Relaxed point defects in BaLa2O4 (Pnma)

Each is one defect in a periodic cell, named by the atoms that it adds and removes. Nearby atoms may have rearranged, and its site needn't be the most stable one. Unless it was free, the lattice is the bulk crystal's, which may come from another functional.

One O vacancy (Ba12La24O47), relaxed in HSE06:
83
Lattice="10.7481 0 0 0 11.0511 0 0 0 12.6469" pbc="T T T"
O 1.336 2.771 0.235
O 1.339 6.446 0.227
O 1.336 10.122 0.235
O 4.631 2.773 0.981
O 4.634 6.446 0.955
O 4.631 10.12 0.981
La 6.258 0.921 1.425
La 6.275 4.611 1.399
La 9.947 6.446 1.446
La 6.275 8.282 1.399
La 9.954 2.758 1.467
La 9.954 10.135 1.467
Ba 2.66 0.921 1.838
Ba 2.679 4.61 1.811
Ba 2.679 8.283 1.811
O 7.665 2.76 2.235
O 7.678 6.446 2.212
O 7.665 10.133 2.235
O 10.683 0.921 2.727
O 10.616 4.609 2.741
O 10.616 8.284 2.741
O 5.265 0.921 3.602
O 5.298 4.635 3.581
O 5.298 8.257 3.581
O 2.311 2.801 4.046
O 2.311 10.092 4.046
O 2.29 6.446 4.079
Ba 8.055 0.921 4.508
Ba 8.06 4.612 4.485
Ba 8.06 8.281 4.485
La 4.58 2.815 4.793
La 4.58 10.077 4.793
La 0.917 0.921 4.944
La 0.885 4.603 4.897
La 4.564 6.446 4.884
La 0.885 8.29 4.897
O 10.003 2.766 5.356
O 9.991 6.446 5.351
O 10.003 10.127 5.356
O 6.697 2.741 6.095
O 6.72 6.446 6.094
O 6.697 10.152 6.095
O 4.02 4.619 6.528
O 4.02 8.274 6.528
O 0.701 0.921 7.326
O 0.751 4.609 7.299
O 0.751 8.284 7.299
La 9.865 2.767 7.74
La 9.858 6.446 7.734
La 9.865 10.126 7.74
La 6.231 0.921 7.82
La 6.159 4.597 7.757
La 6.159 8.296 7.757
Ba 2.692 6.446 8.148
Ba 2.641 2.819 8.214
Ba 2.641 10.074 8.214
O 8.442 4.606 8.541
O 8.442 8.287 8.541
O 8.453 0.921 8.567
O 5.478 2.751 9.047
O 5.455 6.446 9.026
O 5.478 10.142 9.047
O 0.107 2.765 9.925
O 0.097 6.446 9.922
O 0.107 10.127 9.925
O 3.089 4.603 10.449
O 3.089 8.29 10.449
O 3.078 0.921 10.471
Ba 8.088 2.77 10.831
Ba 8.078 6.446 10.799
Ba 8.088 10.123 10.831
La 0.796 0.921 11.213
La 4.504 2.759 11.235
La 0.797 4.607 11.208
La 4.501 6.446 11.218
La 0.797 8.286 11.208
La 4.504 10.134 11.235
O 6.138 0.921 11.679
O 6.145 4.603 11.66
O 6.145 8.29 11.66
O 9.403 0.921 12.432
O 9.399 4.601 12.422
O 9.399 8.292 12.422
